Relaxed structures: I4/mmm Gd2BiO2(001) on I4/mmm Sr2ZnN2(001)

1 cell of Gd2BiO2(001) on 1 of Sr2ZnN2(001), with [100] along [010]; the film is strained by −1.1% and −1.1% in the plane and +0.7% along its normal. The learned potential PET-MAD placed the film on the substrate, for up to three pairs of terminations. DFT then relaxed up to 6 Å on each side of the interface, with the rest of the substrate held and the rest of the film rigid, and the same atoms of each slab alone.

The interface (2 Bi, 4 Gd, 8 N, 4 O, 8 Sr and 4 Zn atoms), relaxed in r2SCAN+rVV10:
30
Lattice="3.8412 0 0 0 3.8412 0 0 0 50.4" pbc="T T F"
Sr 0.005 0.002 6.87
N 1.924 1.92 7.16
Zn 1.922 1.922 8.98
N 1.92 1.92 10.804
Sr 3.837 0 10.986
Sr 1.921 1.921 13.33
N 0 0 13.527
Zn 0 0 15.353
N 0 0 17.179
Sr 1.921 1.921 17.375
Sr 0 0 19.722
N 1.921 1.921 19.918
Zn 1.921 1.921 21.745
N 1.921 1.921 23.571
Sr 0 0 23.767
Sr 1.921 1.921 26.098
N 0 0.001 26.325
Zn 0.002 0.001 28.142
Sr 1.924 1.922 29.854
N 0.002 0.002 30.055
Gd 0.005 0.002 32.414
O 1.925 0.002 33.456
O 0.005 1.922 33.456
Gd 1.926 1.922 34.701
Bi 0.005 0.002 36.795
Gd 1.916 1.923 39.013
O 1.918 0.002 40.103
O 3.838 1.922 40.103
Gd 3.836 0.001 41.231
Bi 1.921 1.919 43.692

The slab of I4/mmm Sr2ZnN2(001) alone (8 N, 8 Sr and 4 Zn atoms), relaxed in r2SCAN+rVV10:
20
Lattice="3.8412 0 0 0 3.8412 0 0 0 38.4" pbc="T T F"
Sr 0.005 0.002 7.523
N 1.924 1.92 7.813
Zn 1.922 1.922 9.633
N 1.92 1.92 11.457
Sr 3.837 0 11.639
Sr 1.921 1.921 13.983
N 0 0 14.179
Zn 0 0 16.005
N 0 0 17.832
Sr 1.921 1.921 18.028
Sr 0 0 20.375
N 1.921 1.921 20.571
Zn 1.921 1.921 22.397
N 1.921 1.921 24.224
Sr 0 0 24.42
Sr 1.921 1.92 26.755
N 0 3.841 26.958
Zn 0.001 3.839 28.778
N 0.001 3.838 30.602
Sr 1.922 1.917 30.834

The strained slab of I4/mmm Gd2BiO2(001) alone (2 Bi, 4 Gd and 4 O atoms), relaxed in r2SCAN+rVV10:
10
Lattice="3.8412 0 0 0 3.8412 0 0 0 25.6" pbc="T T F"
Gd 0.011 3.841 7.137
O 0.011 1.92 8.17
O 1.931 3.841 8.17
Gd 1.931 1.92 9.44
Bi 0.011 3.84 11.491
Gd 1.922 1.92 13.709
O 0.003 1.919 14.799
O 1.924 3.84 14.799
Gd 0.001 3.839 15.927
Bi 1.927 1.916 18.388

The interface (2 Bi, 4 Gd, 8 N, 4 O, 8 Sr and 4 Zn atoms), relaxed in r2SCAN+rVV10:
30
Lattice="3.8412 0 0 0 3.8412 0 0 0 51.2" pbc="T T F"
Sr 0.005 0.002 6.693
N 1.924 1.92 6.983
Zn 1.922 1.922 8.803
N 1.92 1.92 10.627
Sr 3.837 0 10.809
Sr 1.921 1.921 13.153
N 0 0 13.349
Zn 0 0 15.175
N 0 0 17.002
Sr 1.921 1.921 17.198
Sr 0 0 19.545
N 1.921 1.921 19.741
Zn 1.921 1.921 21.567
N 1.921 1.921 23.394
Sr 0 0 23.59
Sr 1.924 1.915 25.956
N 0.002 3.838 26.094
Zn 0.011 3.819 27.921
N 0.026 3.794 29.715
Sr 1.949 1.881 30.19
Bi 0.141 1.777 33.388
Gd 2.08 3.689 35.813
O 2.08 1.768 36.949
O 0.159 3.689 36.951
Gd 0.159 1.768 38.106
Bi 2.082 3.686 40.286
Gd 0.156 1.768 42.356
O 2.08 1.767 43.581
O 0.158 3.688 43.583
Gd 2.079 3.689 44.565

The strained slab of I4/mmm Gd2BiO2(001) alone (2 Bi, 4 Gd and 4 O atoms), relaxed in r2SCAN+rVV10:
10
Lattice="3.8412 0 0 0 3.8412 0 0 0 25.6" pbc="T T F"
Bi 0.169 1.742 7.078
Gd 2.09 3.664 9.618
O 2.09 1.743 10.766
O 0.17 3.663 10.766
Gd 0.17 1.743 11.911
Bi 2.095 3.662 14.106
Gd 0.17 1.744 16.177
O 2.094 1.743 17.402
O 0.172 3.665 17.404
Gd 2.093 3.665 18.385
